Relaxed structures from a DFT study of Sc(CH3C(CH2)CH3)Cp2 adsorbed on Al/Sc-terminated Al3Sc(111)

They can include metastable forms and reference structures, such as a clean host or a free molecule. Learned potentials proposed many of the starting structures, and made any amorphous part.

A slab (Al84C14H18Sc29), relaxed in rev-vdW-DF2 with the first 56 atoms held:
145
Lattice="15.3199 0 0 -7.66 13.2674 0 0 0 27.5" pbc="T T F"
Sc 0 0 6
Al 7.66 0 6
Al 2.736 0.948 6
Al 10.396 0.948 6
Sc 5.471 1.895 6
Al 13.131 1.895 6
Al 0.547 2.843 6
Al 8.207 2.843 6
Al 3.283 3.791 6
Sc 10.943 3.791 6
Al -1.641 4.738 6
Al 6.019 4.738 6
Sc 1.094 5.686 6
Al 8.754 5.686 6
Al -3.83 6.634 6
Al 3.83 6.634 6
Al -1.094 7.581 6
Sc 6.566 7.581 6
Al 1.641 8.529 6
Al 9.301 8.529 6
Sc -3.283 9.477 6
Al 4.377 9.477 6
Al -0.547 10.424 6
Al 7.113 10.424 6
Al -5.471 11.372 6
Sc 2.189 11.372 6
Al -2.736 12.32 6
Al 4.924 12.32 6
Al 6.019 0.316 8.364
Al 13.678 0.316 8.364
Al 1.094 1.264 8.364
Sc 8.754 1.264 8.364
Al 3.83 2.211 8.364
Al 11.49 2.211 8.364
Sc -1.094 3.159 8.364
Al 6.566 3.159 8.364
Al 1.641 4.107 8.364
Al 9.301 4.107 8.364
Sc 4.377 5.054 8.364
Al 12.037 5.054 8.364
Al -0.547 6.002 8.364
Al 7.113 6.002 8.364
Al 2.189 6.95 8.364
Sc 9.848 6.95 8.364
Al -2.736 7.897 8.364
Al 4.924 7.897 8.364
Sc 0 8.845 8.364
Al 7.66 8.845 8.364
Al -4.924 9.793 8.364
Al 2.736 9.793 8.364
Al -2.189 10.74 8.364
Sc 5.471 10.74 8.364
Al 0.547 11.688 8.364
Al 8.207 11.688 8.364
Sc -4.377 12.636 8.364
Al 3.283 12.636 8.364
Sc 12.035 0.633 10.724
Sc 2.184 2.531 10.709
Sc 7.664 4.429 10.719
Sc -2.187 6.319 10.725
Sc 3.283 8.216 10.727
Sc 8.751 10.109 10.714
Sc -1.099 12.003 10.731
Al 4.363 0.616 10.814
Al -0.562 1.609 10.775
Al 7.127 1.582 10.791
Al 9.823 2.501 10.786
Al 4.921 3.488 10.793
Al 12.614 3.471 10.781
Al -0.023 4.402 10.78
Al 2.771 5.368 10.781
Al 10.39 5.401 10.779
Al 5.45 6.294 10.783
Al 0.537 7.298 10.781
Al 8.244 7.262 10.783
Al -4.394 8.194 10.785
Al -1.616 9.155 10.778
Al 6.01 9.187 10.777
Al 1.078 10.088 10.76
Al -3.839 11.084 10.784
Al 3.868 11.051 10.773
Al 6.544 11.984 10.776
Al -5.993 12.949 10.766
Al 1.632 12.98 10.758
Sc 2.191 11.374 13.041
Sc 0.001 0.001 13.06
Sc 10.947 3.795 13.07
Sc 1.093 5.69 13.066
Sc 6.567 7.586 13.069
Sc -3.279 9.48 13.081
Al 7.685 0.027 13.17
Al 2.726 0.934 13.181
Sc 5.472 1.905 13.183
Al 8.23 2.836 13.225
Al 3.28 3.825 13.213
Al 6.002 4.764 13.221
Al -0.551 10.39 13.188
Al -5.458 11.387 13.188
Al 10.38 0.952 13.256
Al 13.145 1.914 13.262
Al 0.535 2.849 13.259
Al -1.634 4.719 13.257
Al 8.769 5.709 13.263
Al 3.835 6.624 13.267
Al 11.477 6.643 13.267
Al -1.083 7.594 13.271
Al 1.622 8.54 13.263
Al 9.308 8.517 13.26
Al 4.389 9.501 13.264
Al 7.099 10.43 13.254
Al 4.93 12.302 13.258
Al -2.71 12.303 13.388
H 6.311 1.244 15.621
H 0.484 11.076 15.632
H 4.418 1.402 15.684
H -5.132 12.8 15.727
H 8.449 0.454 16.032
C 5.409 1.766 15.987
H -4.281 10.287 16.182
H 7.003 4.556 16.369
H 4.397 4.8 16.382
C 5.542 2.996 16.548
C 0.194 11.627 16.527
H 7.71 2.93 16.558
H 3.405 3.339 16.63
C -4.608 12.457 16.619
Sc -2.124 12.544 16.74
C 0.344 13.019 16.737
C 6.881 3.579 16.869
C 4.351 3.826 16.902
C -4.158 11.131 16.86
C -0.391 11.063 17.688
H -0.621 10.011 17.835
C -4.29 13.24 17.756
H 3.144 1.028 17.889
C 7.517 0.051 18.038
H 6.957 3.772 17.953
H 4.351 4.047 17.983
C -3.557 11.099 18.14
H 7.499 1.034 18.504
H -3.119 10.227 18.619
C -0.58 12.109 18.629
C -3.629 12.408 18.692
H -0.987 11.999 19.63
H -3.273 12.712 19.673

A slab (Al84C14H18Sc29), relaxed in rev-vdW-DF2 with the first 56 atoms held:
145
Lattice="15.3199 0 0 -7.66 13.2674 0 0 0 27.5" pbc="T T F"
Sc 0 0 6
Al 7.66 0 6
Al 2.736 0.948 6
Al 10.396 0.948 6
Sc 5.471 1.895 6
Al 13.131 1.895 6
Al 0.547 2.843 6
Al 8.207 2.843 6
Al 3.283 3.791 6
Sc 10.943 3.791 6
Al -1.641 4.738 6
Al 6.019 4.738 6
Sc 1.094 5.686 6
Al 8.754 5.686 6
Al -3.83 6.634 6
Al 3.83 6.634 6
Al -1.094 7.581 6
Sc 6.566 7.581 6
Al 1.641 8.529 6
Al 9.301 8.529 6
Sc -3.283 9.477 6
Al 4.377 9.477 6
Al -0.547 10.424 6
Al 7.113 10.424 6
Al -5.471 11.372 6
Sc 2.189 11.372 6
Al -2.736 12.32 6
Al 4.924 12.32 6
Al 6.019 0.316 8.364
Al 13.678 0.316 8.364
Al 1.094 1.264 8.364
Sc 8.754 1.264 8.364
Al 3.83 2.211 8.364
Al 11.49 2.211 8.364
Sc -1.094 3.159 8.364
Al 6.566 3.159 8.364
Al 1.641 4.107 8.364
Al 9.301 4.107 8.364
Sc 4.377 5.054 8.364
Al 12.037 5.054 8.364
Al -0.547 6.002 8.364
Al 7.113 6.002 8.364
Al 2.189 6.95 8.364
Sc 9.848 6.95 8.364
Al -2.736 7.897 8.364
Al 4.924 7.897 8.364
Sc 0 8.845 8.364
Al 7.66 8.845 8.364
Al -4.924 9.793 8.364
Al 2.736 9.793 8.364
Al -2.189 10.74 8.364
Sc 5.471 10.74 8.364
Al 0.547 11.688 8.364
Al 8.207 11.688 8.364
Sc -4.377 12.636 8.364
Al 3.283 12.636 8.364
Sc 12.041 0.643 10.748
Sc 2.193 2.528 10.718
Sc 7.655 4.426 10.713
Sc -2.183 6.329 10.706
Sc 3.283 8.217 10.726
Sc 8.756 10.111 10.726
Sc -1.091 12.008 10.727
Al 4.361 0.611 10.782
Al -0.55 1.612 10.763
Al 7.148 1.577 10.784
Al 9.836 2.515 10.813
Al 4.913 3.503 10.778
Al 12.618 3.473 10.824
Al -0.01 4.411 10.761
Al 2.772 5.368 10.78
Al 10.398 5.376 10.791
Al 5.448 6.3 10.778
Al 0.541 7.3 10.776
Al 8.241 7.264 10.774
Al -4.399 8.192 10.782
Al -1.606 9.163 10.78
Al 6.007 9.196 10.779
Al 1.076 10.089 10.774
Al -3.836 11.084 10.776
Al 3.858 11.054 10.763
Al 6.554 11.988 10.757
Al -5.978 12.946 10.777
Al 1.633 12.988 10.775
Sc 15.314 0.007 13.043
Sc 5.468 1.898 13.069
Sc 1.094 5.688 13.062
Sc 6.562 7.588 13.064
Sc -3.281 9.487 13.067
Sc 2.189 11.374 13.053
Al 4.942 12.272 13.144
Al 0.531 2.845 13.196
Al 8.191 2.822 13.222
Sc 10.952 3.791 13.197
Al -1.626 4.748 13.183
Al 8.745 5.738 13.176
Al -3.838 6.674 13.201
Al 7.672 0.017 13.268
Al 2.735 0.935 13.265
Al 10.365 0.959 13.293
Al 13.123 1.911 13.349
Al 3.29 3.808 13.264
Al 6 4.746 13.257
Al 3.832 6.616 13.266
Al -1.084 7.601 13.265
Al 1.626 8.536 13.265
Al 9.306 8.518 13.262
Al 4.389 9.497 13.263
Al -0.538 10.408 13.257
Al 7.098 10.435 13.262
Al -5.464 11.399 13.266
Al -2.755 12.33 13.261
H 10.197 4.622 15.07
H 3.948 12.691 15.72
H -1.209 4.166 15.831
H 6.593 13.172 15.897
H -0.22 2.586 15.987
C 10.667 4.205 15.982
H -2.973 5.63 16.315
C -0.54 3.534 16.431
Sc 12.311 2.416 16.505
C 4.45 13.202 16.54
C 13.503 0.204 16.626
H 9.16 2.667 16.593
C 11.702 4.847 16.71
C 10.013 3.29 16.857
C 0.103 4.047 17.502
H -0.974 5.93 17.465
C 11.494 0.429 17.712
H 1.377 2.31 17.733
H 10.432 0.371 17.942
C 13.743 0.855 17.861
H 0.736 6.041 17.948
C 11.718 4.301 18.016
C -0.176 5.424 18.021
C 10.655 3.363 18.11
H 2.145 3.868 18.119
H -0.611 1.178 18.237
C 1.204 3.295 18.184
C 12.506 1.002 18.53
H 12.407 4.566 18.815
H 10.393 2.788 18.993
H -0.444 5.396 19.091
H 0.992 3.17 19.259
H 12.365 1.456 19.508

A slab (Al84C14H18Sc29), relaxed in rev-vdW-DF2 with the first 56 atoms held:
145
Lattice="15.3199 0 0 -7.66 13.2674 0 0 0 27.5" pbc="T T F"
Sc 0 0 6
Al 7.66 0 6
Al 2.736 0.948 6
Al 10.396 0.948 6
Sc 5.471 1.895 6
Al 13.131 1.895 6
Al 0.547 2.843 6
Al 8.207 2.843 6
Al 3.283 3.791 6
Sc 10.943 3.791 6
Al -1.641 4.738 6
Al 6.019 4.738 6
Sc 1.094 5.686 6
Al 8.754 5.686 6
Al -3.83 6.634 6
Al 3.83 6.634 6
Al -1.094 7.581 6
Sc 6.566 7.581 6
Al 1.641 8.529 6
Al 9.301 8.529 6
Sc -3.283 9.477 6
Al 4.377 9.477 6
Al -0.547 10.424 6
Al 7.113 10.424 6
Al -5.471 11.372 6
Sc 2.189 11.372 6
Al -2.736 12.32 6
Al 4.924 12.32 6
Al 6.019 0.316 8.364
Al 13.678 0.316 8.364
Al 1.094 1.264 8.364
Sc 8.754 1.264 8.364
Al 3.83 2.211 8.364
Al 11.49 2.211 8.364
Sc -1.094 3.159 8.364
Al 6.566 3.159 8.364
Al 1.641 4.107 8.364
Al 9.301 4.107 8.364
Sc 4.377 5.054 8.364
Al 12.037 5.054 8.364
Al -0.547 6.002 8.364
Al 7.113 6.002 8.364
Al 2.189 6.95 8.364
Sc 9.848 6.95 8.364
Al -2.736 7.897 8.364
Al 4.924 7.897 8.364
Sc 0 8.845 8.364
Al 7.66 8.845 8.364
Al -4.924 9.793 8.364
Al 2.736 9.793 8.364
Al -2.189 10.74 8.364
Sc 5.471 10.74 8.364
Al 0.547 11.688 8.364
Al 8.207 11.688 8.364
Sc -4.377 12.636 8.364
Al 3.283 12.636 8.364
Sc 12.042 0.633 10.724
Sc 2.191 2.533 10.719
Sc 7.664 4.427 10.724
Sc -2.186 6.312 10.709
Sc 3.283 8.214 10.724
Sc 8.761 10.112 10.738
Sc -1.086 12.011 10.71
Al 6.552 11.993 10.747
Al 4.364 0.618 10.781
Al -0.555 1.612 10.768
Al 7.145 1.582 10.783
Al 9.831 2.504 10.783
Al 4.92 3.5 10.782
Al 12.618 3.466 10.777
Al -0.017 4.398 10.776
Al 2.774 5.365 10.781
Al 10.39 5.392 10.774
Al 5.454 6.297 10.781
Al 0.543 7.292 10.769
Al 8.25 7.26 10.792
Al -4.393 8.199 10.82
Al -1.633 9.165 10.793
Al 6.011 9.174 10.756
Al 1.072 10.084 10.783
Al 3.873 11.049 10.784
Al -3.833 11.085 10.823
Al -5.977 12.955 10.765
Al 1.639 12.982 10.773
Sc -7.653 13.26 13.036
Sc 5.476 1.899 13.1
Sc 10.948 3.787 13.069
Sc 1.104 5.681 13.064
Sc 6.568 7.585 13.07
Al 7.066 10.426 13.105
Sc 2.197 11.376 13.065
Al 7.686 0.024 13.229
Al 2.736 0.934 13.228
Al 3.297 3.811 13.249
Al 11.465 6.609 13.186
Al -1.038 7.575 13.164
Sc -3.287 9.477 13.199
Al -0.511 10.419 13.208
Al -2.729 12.339 13.236
Al 10.385 0.954 13.264
Al 13.154 1.907 13.265
Al 0.535 2.837 13.264
Al 8.22 2.832 13.257
Al -1.631 4.721 13.255
Al 6.002 4.748 13.252
Al 8.767 5.703 13.261
Al 3.839 6.62 13.262
Al 1.629 8.535 13.264
Al 4.389 9.496 13.26
Al -5.431 11.389 13.259
Al 4.937 12.3 13.261
Al 9.3 8.528 13.375
H -2.285 8.917 15.04
H 5.014 1.268 15.527
H -7.268 12.634 15.62
H 6.91 10.168 15.752
C -2.952 9.21 15.876
H 5.994 2.626 16.169
Sc -5.215 10.193 16.157
H -0.52 13.05 16.185
H -3.989 7.274 16.32
C 5.263 1.848 16.448
C 7.643 10.582 16.442
H -2.21 11.266 16.371
C 8.249 11.861 16.361
C -3.708 8.275 16.643
C -2.767 10.379 16.668
H 4.336 2.335 16.78
H 7.923 1.104 17.04
C 7.163 0.312 17.155
C 5.822 0.905 17.474
C -6.225 12.023 17.491
C 8.11 9.954 17.625
H -5.619 12.899 17.715
C -4.026 8.884 17.873
C -3.442 10.189 17.887
H -0.159 12.878 17.929
H 7.825 8.963 17.973
C 8.98 10.855 18.284
C 5.154 0.611 18.598
H -4.608 8.436 18.675
H -3.499 10.915 18.694
H 4.187 1.067 18.822
H -5.836 10.676 19.229
H -2.092 13.195 19.342

A slab (Al84C14H18Sc29), relaxed in rev-vdW-DF2 with the first 56 atoms held:
145
Lattice="15.3199 0 0 -7.66 13.2674 0 0 0 27.5" pbc="T T F"
Sc 0 0 6
Al 7.66 0 6
Al 2.736 0.948 6
Al 10.396 0.948 6
Sc 5.471 1.895 6
Al 13.131 1.895 6
Al 0.547 2.843 6
Al 8.207 2.843 6
Al 3.283 3.791 6
Sc 10.943 3.791 6
Al -1.641 4.738 6
Al 6.019 4.738 6
Sc 1.094 5.686 6
Al 8.754 5.686 6
Al -3.83 6.634 6
Al 3.83 6.634 6
Al -1.094 7.581 6
Sc 6.566 7.581 6
Al 1.641 8.529 6
Al 9.301 8.529 6
Sc -3.283 9.477 6
Al 4.377 9.477 6
Al -0.547 10.424 6
Al 7.113 10.424 6
Al -5.471 11.372 6
Sc 2.189 11.372 6
Al -2.736 12.32 6
Al 4.924 12.32 6
Al 6.019 0.316 8.364
Al 13.678 0.316 8.364
Al 1.094 1.264 8.364
Sc 8.754 1.264 8.364
Al 3.83 2.211 8.364
Al 11.49 2.211 8.364
Sc -1.094 3.159 8.364
Al 6.566 3.159 8.364
Al 1.641 4.107 8.364
Al 9.301 4.107 8.364
Sc 4.377 5.054 8.364
Al 12.037 5.054 8.364
Al -0.547 6.002 8.364
Al 7.113 6.002 8.364
Al 2.189 6.95 8.364
Sc 9.848 6.95 8.364
Al -2.736 7.897 8.364
Al 4.924 7.897 8.364
Sc 0 8.845 8.364
Al 7.66 8.845 8.364
Al -4.924 9.793 8.364
Al 2.736 9.793 8.364
Al -2.189 10.74 8.364
Sc 5.471 10.74 8.364
Al 0.547 11.688 8.364
Al 8.207 11.688 8.364
Sc -4.377 12.636 8.364
Al 3.283 12.636 8.364
Sc 12.032 0.637 10.707
Sc 2.193 2.535 10.718
Sc 7.661 4.424 10.725
Sc -2.188 6.322 10.727
Sc 3.28 8.215 10.716
Sc 8.749 10.109 10.734
Sc -1.097 12.005 10.724
Al 4.352 0.607 10.785
Al -0.551 1.594 10.79
Al 7.143 1.576 10.781
Al 9.825 2.507 10.78
Al 4.919 3.507 10.778
Al 12.619 3.474 10.78
Al -0.022 4.401 10.782
Al 2.773 5.369 10.783
Al 10.385 5.403 10.78
Al 5.455 6.299 10.785
Al 0.539 7.293 10.777
Al 8.232 7.261 10.778
Al -4.393 8.194 10.761
Al -1.604 9.156 10.773
Al 6.009 9.19 10.785
Al 1.073 10.089 10.776
Al -3.84 11.086 10.759
Al 3.855 11.055 10.767
Al 6.552 11.988 10.815
Al -6.004 12.955 10.791
Al 1.627 12.982 10.775
Sc -3.281 9.481 13.043
Sc 5.476 1.901 13.07
Sc 10.942 3.797 13.066
Sc 1.096 5.693 13.068
Sc 6.57 7.587 13.081
Sc 2.19 11.375 13.06
Sc 0.001 0.016 13.18
Al 2.76 0.944 13.223
Al 13.127 1.933 13.207
Al 0.53 2.874 13.213
Al 9.298 8.495 13.187
Al 4.392 9.493 13.194
Al -5.447 11.404 13.172
Al 4.915 12.308 13.178
Al 7.674 0.02 13.262
Al 10.384 0.955 13.259
Al 8.215 2.825 13.257
Al 3.297 3.815 13.262
Al -1.637 4.731 13.267
Al 6.005 4.749 13.267
Al 8.765 5.7 13.27
Al 3.837 6.623 13.26
Al 11.471 6.646 13.264
Al -1.083 7.607 13.264
Al 1.628 8.537 13.255
Al -0.541 10.408 13.258
Al -2.752 12.326 13.256
Al 7.139 10.413 13.404
H -5.043 9.256 15.638
H -6.823 12.686 15.613
H 4.681 10.99 15.736
H 6.604 12.85 15.665
H -4.702 11.893 16.046
C 7.594 13.209 15.976
H 5.528 8.487 16.245
H 1.53 2.725 16.343
H -1.075 2.974 16.355
C 0.067 1.172 16.538
C -5.323 9.806 16.536
H 2.234 1.102 16.561
H 13.249 1.518 16.61
C 5.204 10.666 16.636
Sc 7.691 10.745 16.758
C -5.154 11.195 16.75
C 1.404 1.756 16.859
C -1.125 2.004 16.882
C 5.649 9.344 16.907
C 9.407 9.246 17.697
H 9.164 8.196 17.843
C 5.526 11.474 17.754
H 1.476 1.967 17.94
H 5.303 12.533 17.864
H -1.129 2.236 17.962
C -5.637 11.497 18.053
C 6.25 9.339 18.187
H -5.642 12.479 18.522
C 9.233 10.292 18.642
H 6.686 8.477 18.685
C 6.184 10.661 18.709
H 8.825 10.185 19.643
H 6.543 10.986 19.682
